Relaxed structures from a DFT study of Al in place of Hf paired with a vacancy of O at the 180° domain wall on (010) in polar orthorhombic (Pca21) HfO2

They can include metastable forms and reference structures, such as a clean host or a free molecule. Learned potentials proposed many of the starting structures, and made any amorphous part.

The defect with the wall at one place (AlHf55O111, charge +1), relaxed in r2SCAN+rVV10:
167
Lattice="5.0433 5.2312 0 -5.0433 5.2312 0 -0.0003 0.0004 35.0607" pbc="T T T"
O -1.257 1.361 0.215
O -3.78 6.478 0.217
O 1.263 6.478 0.219
O -1.258 6.592 0.217
Hf 0.036 2.793 1.155
Hf -2.486 5.048 1.156
Hf 2.558 5.049 1.157
Hf 0.037 8.025 1.155
O -3.136 3.28 2.106
O 1.907 3.28 2.106
O -0.614 4.565 2.106
O -0.613 9.796 2.106
O -0.612 1.948 2.881
O -3.132 5.9 2.882
O 1.912 5.899 2.883
O -0.611 7.179 2.882
Hf 0.047 0.178 3.841
Hf 0.047 5.409 3.841
Hf -2.474 7.672 3.842
Hf 2.569 7.672 3.842
O -1.219 3.859 4.791
O -3.74 3.994 4.791
O 1.303 3.994 4.791
O -1.219 9.09 4.791
O 1.304 1.38 5.219
O -1.217 6.474 5.219
O 3.826 6.474 5.219
O 1.304 6.611 5.219
Hf 0.044 2.796 6.164
Hf -2.478 5.061 6.165
Hf 2.565 5.061 6.165
Hf 0.044 8.027 6.163
O -3.14 3.292 7.128
O 1.903 3.292 7.128
O -0.617 4.568 7.128
O -0.617 9.799 7.128
O -0.624 1.959 7.904
O -3.144 5.903 7.904
O 1.898 5.903 7.904
O -0.624 7.19 7.904
Hf 0.024 0.19 8.849
Hf 0.024 5.422 8.849
Hf -2.497 7.675 8.851
Hf 2.546 7.675 8.851
O 1.249 3.877 9.792
O -1.273 3.991 9.791
O 3.77 3.991 9.792
O 1.25 9.108 9.793
O 1.276 1.38 10.244
O -1.245 6.489 10.247
O 3.799 6.489 10.245
O 1.276 6.611 10.245
Hf -0.025 2.808 11.153
Hf -2.547 5.064 11.156
Hf 2.497 5.064 11.156
Hf -0.025 8.039 11.156
O -1.893 3.3 12.136
O 3.148 3.3 12.137
O 0.626 4.574 12.136
O 0.625 9.806 12.136
O 0.605 1.962 12.906
O -1.922 5.91 12.91
O 3.123 5.914 12.907
O 0.601 7.196 12.908
Hf -0.061 0.198 13.84
Hf -0.063 5.42 13.841
Hf -2.587 7.687 13.839
Hf 2.461 7.691 13.842
O 1.206 3.862 14.823
O -1.311 4.013 14.831
O 3.728 4.015 14.826
O 1.208 9.107 14.825
O -1.329 1.408 15.236
O 1.191 6.484 15.239
O -1.332 6.638 15.243
O 1.188 1.251 15.255
Hf -0.06 2.804 16.183
Hf -2.58 5.084 16.175
Hf 2.457 5.081 16.162
Hf -0.066 8.047 16.153
O -1.892 3.33 17.182
O 3.159 3.336 17.2
O 0.618 4.566 17.166
O 0.632 9.786 17.199
O -1.941 5.941 17.916
O 3.139 5.936 17.881
O 0.597 7.188 17.893
O 0.607 1.962 17.958
Hf -0.08 5.449 18.842
Hf 2.396 7.689 18.824
Hf -0.087 0.198 18.864
Hf -2.588 7.719 18.875
O 1.183 3.903 19.825
O -1.342 4.043 19.843
O 3.709 4.072 19.901
O 1.181 9.097 19.895
O -1.387 1.441 20.19
O 1.174 6.435 20.246
O -1.341 6.676 20.232
O 1.135 1.291 20.404
Hf -0.164 2.875 21.038
Hf -0.047 8.02 21.243
Hf -2.628 5.082 21.269
Hf 2.5 5.105 21.26
O -1.817 3.353 22.22
O -1.832 8.553 22.227
O 0.767 4.258 22.321
O -4.347 4.533 22.36
O -1.773 6.001 22.842
O 3.543 5.99 22.84
O 0.817 6.991 22.797
Al 4.916 5.19 23.859
Hf -0.035 5.338 23.878
Hf 2.522 7.619 23.91
Hf -2.443 7.709 23.953
O -3.929 6.329 24.686
O -1.3 4.01 24.825
O 3.827 4.031 24.792
O 1.25 3.731 24.875
O 1.27 8.905 24.918
O 1.196 6.342 25.196
O -1.33 6.615 25.264
O 3.69 6.611 25.314
Hf -0.095 2.77 26.211
Hf -2.642 5.042 26.166
Hf 2.512 5.05 26.237
Hf -0.012 7.976 26.241
O -1.869 3.343 27.188
O 0.666 4.52 27.185
O -1.838 8.533 27.163
O 0.629 9.782 27.152
O 0.74 1.852 27.779
O -1.845 5.91 27.859
O 3.196 5.926 27.918
O 0.703 7.136 27.898
Hf -0.027 0.152 28.904
Hf -0.031 5.378 28.883
Hf -2.535 7.653 28.874
Hf 2.502 7.671 28.914
O 1.225 3.817 29.822
O -1.295 3.995 29.842
O 3.75 3.99 29.828
O 1.223 9.067 29.828
O -3.806 6.458 30.218
O -1.286 6.605 30.237
O -1.272 1.374 30.253
O 1.239 6.453 30.251
Hf -0.027 2.787 31.227
Hf 2.489 5.043 31.222
Hf -2.556 5.052 31.226
Hf -0.035 8.008 31.224
O -1.892 3.279 32.166
O 3.153 3.273 32.165
O 0.634 4.558 32.165
O 0.628 9.791 32.159
O 0.655 1.934 32.93
O -1.871 5.897 32.933
O 3.168 5.895 32.931
O 0.646 7.172 32.938
Hf -0.008 0.173 33.907
Hf -0.006 5.406 33.91
Hf -2.527 7.662 33.912
Hf 2.514 7.663 33.908
O -1.231 3.86 34.826
O -3.752 3.98 34.824
O 1.292 3.979 34.825
O -1.231 9.091 34.827

The defect with the wall at one place (AlHf55O111, charge +1), relaxed in r2SCAN+rVV10:
167
Lattice="5.0433 5.2312 0 -5.0433 5.2312 0 -0.0003 0.0004 35.0607" pbc="T T T"
O -3.846 6.471 0.234
O 1.198 6.471 0.235
O -1.325 6.593 0.236
O 3.718 6.594 0.237
Hf -0.021 2.787 1.148
Hf -2.543 5.042 1.145
Hf 2.501 5.043 1.147
Hf -0.021 8.018 1.148
O 1.852 3.275 2.126
O -0.673 4.55 2.126
O 4.372 4.551 2.128
O 1.852 8.506 2.127
O -0.642 1.939 2.901
O -3.169 5.888 2.896
O 1.878 5.886 2.898
O -0.644 7.166 2.897
Hf 0.025 0.162 3.833
Hf 0.021 5.39 3.833
Hf -2.501 7.652 3.83
Hf 2.545 7.661 3.834
O -1.246 3.836 4.822
O -3.765 3.987 4.815
O 1.276 3.973 4.814
O -1.243 9.064 4.816
O 1.296 1.366 5.244
O -1.23 6.443 5.228
O 3.815 6.442 5.236
O 1.293 6.595 5.231
Hf 2.55 5.028 6.143
Hf 0.026 2.767 6.17
Hf -2.493 5.045 6.173
Hf 0.027 7.995 6.157
O 1.865 3.285 7.187
O -0.658 4.524 7.174
O 1.871 8.515 7.154
O -0.674 9.741 7.192
O -0.62 1.906 7.907
O -3.161 5.897 7.941
O 1.892 5.889 7.882
O -0.636 7.153 7.886
Hf 0.1 5.379 8.834
Hf 2.556 7.62 8.825
Hf 0.045 0.135 8.851
Hf -2.459 7.654 8.87
O -1.216 3.79 9.821
O -3.738 3.942 9.794
O 1.317 3.973 9.872
O -1.203 9.022 9.938
O -1.168 6.398 10.181
O 3.836 6.391 10.226
O 1.326 6.627 10.255
O -3.694 6.535 10.376
Hf -2.387 4.953 11.017
Hf 0.021 2.703 11.25
Hf 2.578 5.05 11.251
Hf 0.033 8.012 11.264
O 1.777 3.253 12.238
O -3.231 3.459 12.225
O -0.729 4.451 12.209
O 4.324 4.487 12.401
O 1.686 5.996 12.83
O -0.982 7.008 12.778
O -0.721 1.775 12.88
Hf -0.06 5.425 13.885
Hf 2.523 7.673 13.866
Al 4.826 5.37 14.016
Hf -2.495 7.854 13.964
O -1.315 3.846 14.812
O -3.913 4.134 14.756
O 1.214 4.093 14.849
O 1.191 1.376 14.872
O 3.74 3.904 14.901
O 3.759 6.426 15.217
O -1.312 6.506 15.233
O 1.219 6.692 15.2
Hf -2.608 5.087 16.139
Hf -0.036 2.783 16.186
Hf 2.469 5.124 16.243
Hf -0.027 8.072 16.23
O 1.792 3.289 17.114
O -0.742 4.546 17.135
O 1.792 8.569 17.136
O 4.276 4.56 17.215
O -3.332 5.982 17.791
O -0.779 1.947 17.863
O 1.746 5.958 17.898
O -0.75 7.171 17.886
Hf -0.067 0.204 18.896
Hf -0.078 5.413 18.873
Hf -2.576 7.702 18.874
Hf 2.455 7.71 18.891
O -1.313 3.863 19.822
O -3.831 4.032 19.807
O 1.21 4.02 19.803
O -1.316 9.094 19.831
O 1.204 1.405 20.216
O -1.334 6.479 20.224
O 3.713 6.495 20.235
O 1.19 6.632 20.241
Hf -0.048 2.812 21.214
Hf -2.573 5.075 21.216
Hf 2.464 5.075 21.21
Hf -0.055 8.04 21.214
O 1.808 3.302 22.15
O 1.808 8.532 22.15
O -0.711 4.584 22.151
O 4.331 4.588 22.152
O -0.725 1.965 22.923
O -3.253 5.924 22.92
O 1.796 5.919 22.925
O -0.731 7.191 22.919
Hf -0.072 0.195 23.899
Hf -0.069 5.426 23.9
Hf -2.593 7.685 23.899
Hf 2.451 7.683 23.897
O 1.154 3.878 24.814
O -1.366 3.998 24.815
O 3.677 3.997 24.816
O 1.154 9.109 24.813
O 1.184 1.378 25.267
O -1.339 6.497 25.264
O 3.704 6.497 25.266
O 1.183 6.609 25.268
Hf -0.11 2.807 26.209
Hf -2.631 5.063 26.206
Hf 2.412 5.063 26.207
Hf -0.109 8.039 26.209
O -1.979 3.291 27.155
O 3.064 3.291 27.156
O 0.544 4.575 27.156
O 0.544 9.807 27.156
O 0.543 1.956 27.933
O -1.977 5.907 27.931
O 3.066 5.907 27.932
O 0.543 7.187 27.933
Hf -0.111 0.183 28.895
Hf -0.111 5.414 28.894
Hf -2.633 7.677 28.893
Hf 2.411 7.677 28.893
O 1.156 3.86 29.841
O -1.365 3.995 29.841
O 3.678 3.995 29.842
O 1.156 9.092 29.841
O 1.156 1.243 30.269
O 1.156 6.474 30.269
O -1.366 6.612 30.269
O 3.677 6.612 30.269
Hf -0.103 2.792 31.217
Hf -2.625 5.058 31.216
Hf 2.418 5.058 31.216
Hf -0.103 8.023 31.217
O -1.962 3.286 32.179
O 3.082 3.286 32.179
O 0.562 4.561 32.179
O 0.562 9.792 32.18
O 0.57 1.95 32.955
O -1.95 5.894 32.954
O 3.093 5.893 32.955
O 0.57 7.181 32.955
Hf -0.075 0.178 33.904
Hf -0.075 5.409 33.904
Hf -2.597 7.662 33.902
Hf 2.447 7.661 33.902
O -1.297 3.86 34.842
O -3.82 3.975 34.844
O 1.223 3.975 34.844
O -1.297 9.091 34.842

The defect with the wall at one place (AlHf55O111, charge +1), relaxed in r2SCAN+rVV10:
167
Lattice="5.0433 5.2312 0 -5.0433 5.2312 0 -0.0003 0.0004 35.0607" pbc="T T T"
O -1.276 1.371 0.228
O -3.798 6.484 0.229
O 1.245 6.484 0.229
O -1.276 6.602 0.228
Hf 0.02 2.801 1.152
Hf -2.502 5.057 1.154
Hf 2.541 5.057 1.153
Hf 0.02 8.032 1.152
O -3.154 3.29 2.117
O 1.889 3.29 2.117
O -0.631 4.571 2.116
O -0.632 9.802 2.116
O -0.623 1.959 2.893
O -3.143 5.905 2.893
O 1.9 5.906 2.893
O -0.623 7.19 2.893
Hf 0.034 0.186 3.838
Hf 0.034 5.418 3.838
Hf -2.487 7.68 3.839
Hf 2.556 7.679 3.839
O -1.236 3.868 4.801
O -3.757 4.001 4.802
O 1.286 4.002 4.801
O -1.236 9.099 4.802
O 1.295 1.388 5.23
O -1.226 6.481 5.23
O 3.817 6.481 5.229
O 1.295 6.62 5.23
Hf 0.031 2.804 6.158
Hf -2.492 5.069 6.161
Hf 2.552 5.07 6.162
Hf 0.03 8.034 6.162
O -3.155 3.303 7.14
O 1.889 3.301 7.137
O -0.633 4.573 7.14
O -0.632 9.804 7.14
O -0.631 1.969 7.911
O -3.155 5.909 7.917
O 1.892 5.908 7.916
O -0.634 7.199 7.916
Hf 0.014 0.201 8.845
Hf 0.016 5.426 8.848
Hf -2.511 7.679 8.847
Hf 2.541 7.685 8.849
O 1.24 3.878 9.799
O -1.277 3.994 9.807
O 3.76 3.995 9.802
O 1.241 9.123 9.803
O 3.792 6.495 10.25
O 1.268 1.388 10.267
O -1.253 6.496 10.257
O 1.269 6.625 10.252
Hf 2.484 5.071 11.146
Hf -0.039 8.054 11.137
Hf -0.033 2.812 11.168
Hf -2.555 5.075 11.16
O -1.9 3.309 12.147
O 0.61 4.585 12.13
O 3.15 3.317 12.165
O 0.621 9.805 12.163
O -1.956 5.925 12.921
O 3.122 5.919 12.887
O 0.582 7.204 12.899
O 0.594 1.975 12.961
Hf -0.081 0.199 13.85
Hf -0.073 5.452 13.828
Hf 2.404 7.683 13.811
Hf -2.581 7.714 13.861
O 1.192 3.909 14.803
O -1.334 4.036 14.819
O 3.718 4.063 14.88
O 1.19 9.103 14.874
O -1.375 1.435 15.179
O 1.185 6.439 15.234
O -1.33 6.67 15.221
O 1.147 1.296 15.391
Hf -0.153 2.876 16.019
Hf 2.51 5.103 16.243
Hf -0.038 8.021 16.225
Hf -2.619 5.081 16.25
O -1.81 3.35 17.2
O -1.825 8.552 17.208
O 0.773 4.261 17.301
O -4.341 4.533 17.339
O -1.771 5.999 17.827
O 3.546 5.988 17.826
O 0.818 6.993 17.783
Al 4.923 5.185 18.841
Hf -0.032 5.338 18.861
Hf 2.526 7.619 18.892
Hf -2.441 7.709 18.935
O -3.925 6.327 19.67
O -1.3 4.012 19.808
O 3.827 4.033 19.775
O 1.25 3.73 19.856
O 1.269 8.906 19.898
O 1.198 6.342 20.179
O -1.327 6.617 20.246
O 3.691 6.614 20.299
Hf -2.643 5.045 21.148
Hf -0.096 2.772 21.196
Hf 2.514 5.051 21.22
Hf -0.011 7.977 21.224
O -1.835 8.535 22.147
O 0.63 9.781 22.137
O -1.868 3.347 22.173
O 0.668 4.52 22.169
O 0.74 1.851 22.759
O -1.846 5.913 22.839
O 3.195 5.928 22.9
O 0.702 7.135 22.88
Hf -0.032 0.151 23.886
Hf -0.036 5.377 23.865
Hf -2.54 7.655 23.856
Hf 2.498 7.673 23.897
O 1.219 3.813 24.811
O -1.301 4.001 24.831
O 3.744 3.995 24.817
O 1.217 9.063 24.817
O -1.276 1.382 25.232
O 1.235 6.447 25.23
O -3.81 6.453 25.197
O -1.29 6.612 25.217
Hf -0.029 2.784 26.214
Hf 2.486 5.048 26.209
Hf -2.559 5.057 26.213
Hf -0.037 8.005 26.21
O -1.871 3.296 27.172
O 0.654 4.543 27.172
O -1.871 8.521 27.171
O 0.648 9.776 27.165
O 0.667 1.916 27.896
O -1.858 5.917 27.898
O 3.179 5.915 27.898
O 0.657 7.154 27.904
Hf -0.031 0.166 28.893
Hf -0.028 5.398 28.896
Hf -2.55 7.671 28.897
Hf 2.491 7.672 28.894
O 1.226 3.843 29.839
O -1.297 3.997 29.839
O 3.747 3.997 29.839
O 1.225 9.076 29.838
O -1.29 1.377 30.254
O -3.813 6.464 30.256
O 1.231 6.464 30.258
O -1.29 6.608 30.257
Hf -0.038 2.79 31.221
Hf -2.56 5.055 31.222
Hf 2.484 5.054 31.223
Hf -0.037 8.021 31.221
O -1.9 3.283 32.173
O 3.144 3.283 32.174
O 0.621 4.564 32.173
O 0.621 9.795 32.173
O 0.631 1.949 32.946
O -1.892 5.9 32.947
O 3.152 5.901 32.946
O 0.631 7.18 32.947
Hf -0.023 0.183 33.906
Hf -0.023 5.414 33.906
Hf -2.544 7.67 33.907
Hf 2.499 7.67 33.907
O -1.25 3.87 34.837
O -3.771 3.985 34.836
O 1.273 3.985 34.836
O -1.25 9.101 34.837

The defect with the wall at one place (AlHf55O111, charge +1), relaxed in r2SCAN+rVV10:
167
Lattice="5.0433 5.2312 0 -5.0433 5.2312 0 -0.0003 0.0004 35.0607" pbc="T T T"
O -1.279 1.373 0.227
O -3.802 6.487 0.229
O 1.242 6.487 0.229
O -1.279 6.605 0.227
Hf 0.016 2.804 1.152
Hf -2.506 5.061 1.154
Hf 2.538 5.061 1.154
Hf 0.016 8.036 1.151
O -3.161 3.296 2.118
O 1.882 3.296 2.118
O -0.637 4.575 2.118
O 4.406 4.575 2.118
O -0.629 1.964 2.892
O -3.148 5.912 2.892
O 1.895 5.912 2.892
O -0.629 7.195 2.891
Hf 0.03 0.192 3.837
Hf 0.031 5.424 3.837
Hf -2.49 7.687 3.839
Hf 2.553 7.687 3.839
O -1.24 3.872 4.808
O -3.761 4.013 4.807
O 1.282 4.013 4.807
O -1.24 9.102 4.807
O 1.29 1.403 5.226
O -1.231 6.482 5.226
O 3.813 6.483 5.228
O 1.29 6.635 5.226
Hf 0.023 2.809 6.163
Hf -2.5 5.081 6.164
Hf 2.544 5.082 6.166
Hf 0.022 8.04 6.163
O -3.188 3.328 7.162
O 1.858 3.327 7.161
O -0.665 4.566 7.162
O 4.381 4.568 7.161
O -0.653 1.965 7.9
O -3.177 5.938 7.899
O 1.868 5.936 7.897
O -0.659 7.193 7.896
Hf 0.024 0.204 8.848
Hf 0.021 5.433 8.847
Hf -2.5 7.697 8.849
Hf 2.548 7.705 8.851
O -1.253 3.884 9.839
O -3.768 4.033 9.836
O 1.272 4.023 9.829
O -1.247 9.113 9.828
O 1.289 6.649 10.242
O 1.293 1.411 10.261
O -1.231 6.496 10.251
O 3.814 6.495 10.255
Hf 0.026 2.822 11.185
Hf -2.5 5.096 11.189
Hf 2.54 5.083 11.164
Hf 0.02 8.053 11.165
O -3.183 3.344 12.174
O 1.893 3.318 12.171
O -0.646 4.593 12.162
O 4.391 4.594 12.176
O -0.632 1.991 12.948
O 1.859 5.945 12.895
O -0.642 7.24 12.934
O -3.16 5.932 12.989
Hf 2.496 7.671 13.848
Hf 0.013 0.195 13.862
Hf 0.01 5.473 13.851
Hf -2.499 7.708 13.895
O 1.23 3.926 14.795
O -1.296 4.012 14.799
O 3.763 4.014 14.867
O 1.233 9.117 14.87
O 3.768 6.499 15.22
O -1.253 6.499 15.263
O 1.276 6.591 15.27
O 1.254 1.428 15.409
Hf -0.124 2.882 16.013
Hf -2.579 5.076 16.243
Hf 2.553 5.073 16.243
Hf 0.002 8.031 16.23
O -1.822 3.307 17.172
O -1.833 8.515 17.189
O 0.753 4.282 17.277
O -4.36 4.562 17.314
O 0.769 7.018 17.832
O 3.493 5.944 17.872
O -1.794 5.958 17.867
Al 4.929 5.169 18.855
Hf -0.025 5.334 18.874
Hf 2.527 7.604 18.901
Hf -2.429 7.686 18.938
O -3.934 6.337 19.681
O 1.26 3.73 19.84
O -1.292 3.986 19.801
O 3.833 4.008 19.777
O 1.268 8.918 19.884
O 1.206 6.345 20.196
O -1.32 6.596 20.262
O 3.695 6.597 20.312
Hf -0.08 2.755 21.185
Hf -2.629 5.027 21.154
Hf 2.52 5.038 21.222
Hf -0.003 7.971 21.223
O -1.832 8.521 22.146
O 0.637 9.772 22.136
O -1.865 3.331 22.167
O 0.668 4.509 22.162
O 0.74 1.844 22.763
O -1.848 5.899 22.847
O 3.192 5.913 22.906
O 0.7 7.129 22.885
Hf -0.027 0.144 23.888
Hf -0.03 5.369 23.864
Hf -2.535 7.646 23.858
Hf 2.502 7.663 23.896
O 1.224 3.808 24.809
O -1.296 3.992 24.829
O 3.749 3.986 24.817
O 1.222 9.057 24.817
O -1.271 1.374 25.233
O -3.806 6.447 25.199
O 1.24 6.441 25.231
O -1.284 6.603 25.218
Hf -0.025 2.779 26.213
Hf 2.49 5.041 26.208
Hf -2.554 5.05 26.212
Hf -0.033 7.999 26.209
O -1.868 3.29 27.171
O 0.656 4.538 27.17
O -1.868 8.515 27.17
O 0.65 9.771 27.164
O 0.669 1.912 27.896
O -1.858 5.912 27.899
O 3.181 5.911 27.898
O 0.659 7.15 27.904
Hf -0.029 0.163 28.891
Hf -0.027 5.395 28.895
Hf -2.549 7.668 28.897
Hf 2.492 7.669 28.894
O 1.226 3.841 29.838
O -1.296 3.995 29.838
O 3.747 3.995 29.838
O 1.226 9.074 29.837
O -1.29 1.375 30.254
O -3.813 6.462 30.255
O 1.231 6.463 30.258
O -1.29 6.606 30.257
Hf -0.038 2.789 31.22
Hf -2.559 5.054 31.222
Hf 2.484 5.053 31.222
Hf -0.037 8.021 31.22
O -1.9 3.282 32.173
O 3.144 3.283 32.173
O 0.62 4.564 32.172
O 0.62 9.795 32.172
O 0.63 1.949 32.945
O -1.894 5.901 32.946
O 3.15 5.902 32.946
O 0.63 7.181 32.946
Hf -0.025 0.184 33.905
Hf -0.025 5.415 33.905
Hf -2.547 7.672 33.907
Hf 2.496 7.672 33.907
O -1.253 3.873 34.837
O -3.773 3.988 34.835
O 1.27 3.988 34.835
O -1.253 9.104 34.837

The defect with the wall at one place (AlHf55O111, charge +1), relaxed in r2SCAN+rVV10:
167
Lattice="5.0433 5.2312 0 -5.0433 5.2312 0 -0.0003 0.0004 35.0607" pbc="T T T"
O 1.187 1.255 0.225
O 1.187 6.486 0.225
O -1.336 6.604 0.227
O 3.707 6.604 0.226
Hf -0.036 2.8 1.152
Hf -2.558 5.055 1.15
Hf 2.486 5.055 1.15
Hf -0.036 8.032 1.152
O 1.837 3.286 2.114
O -0.686 4.567 2.114
O 4.357 4.567 2.114
O 1.837 8.517 2.114
O -0.67 1.949 2.887
O -3.192 5.901 2.887
O 1.851 5.901 2.886
O -0.669 7.18 2.887
Hf -0.007 0.176 3.836
Hf -0.007 5.407 3.836
Hf -2.529 7.672 3.835
Hf 2.514 7.672 3.834
O -1.272 3.85 4.801
O -3.794 3.994 4.801
O 1.249 3.994 4.802
O -1.272 9.082 4.801
O 1.256 1.381 5.221
O -1.266 6.462 5.22
O 3.778 6.463 5.221
O 1.257 6.613 5.221
Hf -0.007 2.784 6.161
Hf -2.529 5.055 6.158
Hf 2.515 5.056 6.16
Hf -0.007 8.016 6.161
O 1.832 3.299 7.155
O -0.692 4.539 7.156
O 4.353 4.54 7.156
O 1.832 8.53 7.156
O -0.673 1.931 7.892
O -3.199 5.908 7.888
O 1.847 5.907 7.89
O -0.675 7.158 7.889
Hf 0.012 0.166 8.844
Hf 0.009 5.395 8.843
Hf -2.513 7.663 8.841
Hf 2.532 7.67 8.845
O -1.257 3.839 9.835
O -3.778 3.998 9.828
O 1.265 3.986 9.827
O -1.256 9.067 9.828
O 1.284 1.377 10.248
O -1.241 6.448 10.236
O 3.803 6.447 10.241
O 1.281 6.606 10.238
Hf 0.015 2.775 11.18
Hf 2.537 5.038 11.158
Hf -2.507 5.053 11.183
Hf 0.013 8.003 11.168
O 1.855 3.29 12.191
O -0.671 4.533 12.184
O 4.36 4.523 12.191
O 1.856 8.521 12.162
O -0.643 1.916 12.912
O -3.178 5.901 12.945
O 1.865 5.894 12.899
O -0.655 7.163 12.902
Hf 2.532 7.626 13.834
Hf 0.022 0.146 13.858
Hf 0.061 5.396 13.85
Hf -2.489 7.66 13.881
O -1.25 3.811 14.82
O -3.762 3.942 14.801
O 1.282 3.975 14.865
O -1.234 9.048 14.911
O -1.204 6.428 15.214
O 3.806 6.416 15.225
O 1.301 6.626 15.285
O -3.73 6.53 15.368
Hf -2.417 4.953 16.039
Hf 0 2.722 16.239
Hf 2.546 5.06 16.231
Hf 0.014 8.048 16.256
O 1.818 3.21 17.199
O -3.235 3.456 17.242
O -0.695 4.492 17.171
O 4.353 4.552 17.312
O -0.872 7.056 17.848
O -0.787 1.847 17.873
O 1.736 5.919 17.904
Hf -0.092 5.415 18.908
Al 4.672 5.523 18.878
Hf 2.432 7.651 18.923
Hf -2.519 7.822 18.95
O -3.793 6.235 19.493
O -1.412 4.053 19.782
O 3.693 4.113 19.804
O 1.116 3.788 19.88
O 1.172 8.925 19.91
O 1.159 6.499 20.263
O 3.743 6.539 20.255
O -1.385 6.569 20.278
Hf -2.755 5.088 21.108
Hf 2.415 5.084 21.239
Hf -0.111 8.024 21.226
Hf -0.236 2.879 21.253
O 3.068 3.325 22.142
O 0.512 9.835 22.131
O -1.997 3.356 22.153
O 0.54 4.587 22.177
O 0.626 1.897 22.754
O -1.978 5.927 22.863
O 3.086 5.973 22.904
O 0.563 7.198 22.92
Hf -0.132 0.184 23.887
Hf -0.154 5.429 23.887
Hf -2.641 7.677 23.86
Hf 2.38 7.704 23.916
O 1.115 3.849 24.807
O -1.407 4.024 24.83
O 3.644 4.022 24.813
O 1.114 9.102 24.827
O 1.129 1.254 25.198
O 1.136 6.484 25.245
O -1.393 6.639 25.236
O 3.664 6.64 25.236
Hf -0.127 2.811 26.216
Hf -2.66 5.085 26.22
Hf 2.39 5.072 26.21
Hf -0.136 8.037 26.222
O -1.971 3.321 27.171
O 3.073 3.315 27.171
O 0.556 4.569 27.169
O 0.55 9.803 27.169
O 0.575 1.941 27.897
O -1.951 5.937 27.905
O 3.087 5.936 27.899
O 0.562 7.181 27.911
Hf -0.118 0.189 28.901
Hf -0.114 5.418 28.901
Hf -2.635 7.69 28.901
Hf 2.406 7.691 28.897
O 1.142 3.862 29.838
O -1.378 4.013 29.839
O 3.665 4.013 29.839
O 1.142 9.095 29.838
O 1.15 1.251 30.257
O 1.151 6.481 30.259
O -1.372 6.624 30.26
O 3.671 6.626 30.255
Hf -0.116 2.803 31.225
Hf -2.637 5.068 31.223
Hf 2.406 5.068 31.224
Hf -0.114 8.034 31.225
O -1.975 3.294 32.172
O 3.069 3.294 32.172
O 0.549 4.574 32.172
O 0.548 9.806 32.172
O 0.563 1.958 32.945
O -1.958 5.908 32.945
O 3.086 5.909 32.944
O 0.563 7.189 32.945
Hf -0.086 0.189 33.909
Hf -0.086 5.42 33.909
Hf -2.608 7.674 33.908
Hf 2.435 7.675 33.908
O -1.308 3.871 34.832
O -3.83 3.989 34.833
O 1.213 3.989 34.833
O -1.308 9.102 34.832
